Relaxed surfaces of Mn3B2 (Cmmm)

Miller indices refer to the conventional cell with roughly a = 3.0 Å, b = 11.0 Å, c = 2.9 Å. A slab's termination, or an adsorbate's site, needn't be the most stable one. Unless it was free, the lattice is the bulk crystal's, which may come from another functional.

A (111) slab (24 B and 36 Mn atoms), relaxed in r2SCAN with the first 20 atoms held:
60
Lattice="5.7446 0 0 1.5394 8.2042 0 0 0 25.3782" pbc="T T F"
B 2.767 2.596 11.241
B 3.536 6.698 11.241
Mn 3.044 0.424 11.371
Mn 3.814 4.526 11.371
Mn 4.975 2.117 11.6
Mn 5.745 6.219 11.6
Mn 1.161 3.946 11.962
Mn 1.931 8.048 11.962
B 1.439 1.768 12.086
B 2.208 5.87 12.086
B 1.997 0.585 13.292
B 2.767 4.687 13.292
Mn 3.044 2.515 13.421
Mn 3.814 6.617 13.421
Mn 4.205 0.106 13.651
Mn 4.975 4.208 13.651
Mn 0.392 1.934 14.013
Mn 1.161 6.036 14.013
B 1.439 3.858 14.137
B 2.208 7.961 14.137
B 3.579 2.453 7.17
B 4.349 6.555 7.17
Mn 3.749 0.254 7.252
Mn 4.519 4.356 7.252
Mn 5.723 1.949 7.434
Mn 6.492 6.052 7.434
B 2.228 1.637 7.847
B 2.998 5.74 7.847
Mn 1.981 3.781 7.874
Mn 2.751 7.883 7.874
B 2.756 0.507 9.192
B 3.525 4.609 9.192
Mn 3.817 2.423 9.358
Mn 4.587 6.525 9.358
Mn 4.982 0.014 9.503
Mn 5.752 4.116 9.503
Mn 1.164 1.856 9.878
Mn 1.934 5.958 9.878
B 2.209 3.776 10.047
B 2.978 7.878 10.047
B 1.999 2.681 15.343
B 2.768 6.783 15.343
Mn 2.26 0.506 15.483
Mn 3.03 4.608 15.483
Mn 4.202 2.209 15.702
Mn 4.971 6.312 15.702
Mn 6.131 4.045 16.038
Mn 6.901 8.147 16.038
B 0.664 1.853 16.194
B 1.433 5.955 16.194
B 1.229 0.702 17.499
Mn 2.253 2.654 17.519
B 1.999 4.804 17.499
Mn 3.023 6.756 17.519
Mn 3.468 0.236 17.764
Mn 4.238 4.338 17.764
Mn 5.398 2.07 18.141
Mn 6.168 6.172 18.141
B 6.424 3.977 18.2
B 7.194 8.079 18.2

A (010) slab (8 B and 12 Mn atoms), relaxed in r2SCAN with the first 6 atoms held:
20
Lattice="2.9737 0 0 0 5.8571 0 0 0 23.777" pbc="T T F"
Mn 0 0.074 11.088
Mn 0 3.003 11.088
Mn 1.487 1.444 12.689
Mn 1.487 4.372 12.689
B 0 2.912 13.374
B 0 5.84 13.374
Mn 0 1.473 7.13
Mn 0 4.402 7.13
B 1.487 0.008 7.817
B 1.487 2.937 7.817
B 0 2.924 8.796
B 0 5.853 8.796
Mn 1.487 1.443 9.491
Mn 1.487 4.372 9.491
B 1.487 2.92 14.345
B 1.487 5.848 14.345
Mn 0 1.451 15.03
Mn 0 4.38 15.03
Mn 1.487 0.116 16.714
Mn 1.487 3.045 16.714

A (101) slab (40 B and 60 Mn atoms), relaxed in r2SCAN with the first 40 atoms held:
100
Lattice="8.3473 0 0 0 11.0977 0 0 0 23.7369" pbc="T T F"
B 3.062 3.263 10.334
B 7.236 3.263 10.334
Mn 0.978 3.948 10.337
Mn 5.152 3.948 10.337
Mn 2.998 5.549 10.27
Mn 7.172 5.549 10.27
Mn 0.978 7.15 10.337
Mn 5.152 7.15 10.337
B 3.062 7.835 10.334
B 7.236 7.835 10.334
Mn 1.939 0 11.313
Mn 6.113 0 11.313
Mn 4.092 1.601 11.38
Mn 8.266 1.601 11.38
B 2.003 2.286 11.378
B 6.176 2.286 11.378
B 2.003 8.811 11.378
B 6.176 8.811 11.378
Mn 4.092 9.497 11.38
Mn 8.266 9.497 11.38
B 0.943 3.263 12.421
B 5.117 3.263 12.421
Mn 3.033 3.948 12.424
Mn 7.206 3.948 12.424
Mn 0.88 5.549 12.356
Mn 5.053 5.549 12.356
Mn 3.033 7.15 12.424
Mn 7.206 7.15 12.424
B 0.943 7.835 12.421
B 5.117 7.835 12.421
Mn 3.994 0 13.4
Mn 8.168 0 13.4
Mn 1.973 1.601 13.467
Mn 6.147 1.601 13.467
B 4.058 2.286 13.464
B 8.231 2.286 13.464
B 4.058 8.811 13.464
B 8.231 8.811 13.464
Mn 1.973 9.497 13.467
Mn 6.147 9.497 13.467
Mn 1.927 0 7.122
Mn 6.1 0 7.122
Mn 4.059 1.646 7.196
Mn 8.233 1.646 7.196
B 2.014 2.23 7.237
B 6.187 2.23 7.237
B 2.014 8.867 7.237
B 6.187 8.867 7.237
Mn 4.059 9.452 7.196
Mn 8.233 9.452 7.196
B 0.959 3.27 8.107
B 5.132 3.27 8.107
Mn 0.842 5.549 8.116
Mn 5.015 5.549 8.116
B 0.959 7.828 8.107
B 5.132 7.828 8.107
Mn 3.016 3.884 8.262
Mn 7.19 3.884 8.262
Mn 3.016 7.214 8.262
Mn 7.19 7.214 8.262
Mn 4.046 0 9.176
Mn 8.22 0 9.176
Mn 2.023 1.594 9.33
Mn 6.196 1.594 9.33
B 4.123 2.302 9.293
B 8.297 2.302 9.293
B 4.123 8.796 9.293
B 8.297 8.796 9.293
Mn 2.023 9.504 9.33
Mn 6.196 9.504 9.33
Mn 2.951 5.549 14.411
Mn 7.125 5.549 14.411
B 2.996 3.27 14.507
B 7.17 3.27 14.507
Mn 0.928 3.966 14.475
Mn 5.101 3.966 14.475
Mn 0.928 7.132 14.475
Mn 5.101 7.132 14.475
B 2.996 7.828 14.507
B 7.17 7.828 14.507
Mn 1.92 0 15.501
Mn 6.094 0 15.501
Mn 4.081 1.648 15.556
Mn 8.255 1.648 15.556
Mn 4.081 9.45 15.556
Mn 8.255 9.45 15.556
B 1.973 2.291 15.65
B 6.146 2.291 15.65
B 1.973 8.806 15.65
B 6.146 8.806 15.65
B 0.918 3.295 16.544
B 5.091 3.295 16.544
Mn 0.883 5.549 16.513
Mn 5.056 5.549 16.513
B 0.918 7.803 16.544
B 5.091 7.803 16.544
Mn 3.028 3.951 16.61
Mn 7.202 3.951 16.61
Mn 3.028 7.146 16.61
Mn 7.202 7.146 16.61

A (041) slab (12 B and 18 Mn atoms, net moment 1.5 μB), relaxed in r2SCAN with the first 10 atoms held:
30
Lattice="2.9737 0 0 1.4869 8.0682 0 0 0 25.0593" pbc="T T F"
B 1.487 3.25 11.168
Mn 1.487 5.454 11.37
Mn 2.974 7.686 11.46
Mn 2.974 1.713 11.68
B 2.974 3.922 11.877
B 1.487 1.124 13.182
Mn 1.487 3.328 13.384
Mn 2.974 5.56 13.474
Mn 1.487 7.655 13.694
B 2.974 1.796 13.891
B 1.487 7.551 7.241
Mn 1.487 3.988 7.339
Mn 2.974 1.674 7.388
B 1.487 0.157 7.586
Mn 2.974 6.093 7.692
B 1.487 5.433 9.145
Mn 1.487 1.761 9.434
Mn 1.487 7.625 9.424
Mn 2.974 3.867 9.631
B 2.974 6.088 9.878
B 2.974 7.071 15.18
Mn 1.487 1.202 15.384
Mn 2.974 3.447 15.523
Mn 1.487 5.525 15.683
B 1.487 7.744 15.903
Mn 2.974 7.153 17.383
Mn 2.974 1.389 17.527
B 2.974 5.02 17.488
Mn 1.487 3.476 17.798
B 1.487 5.7 17.853
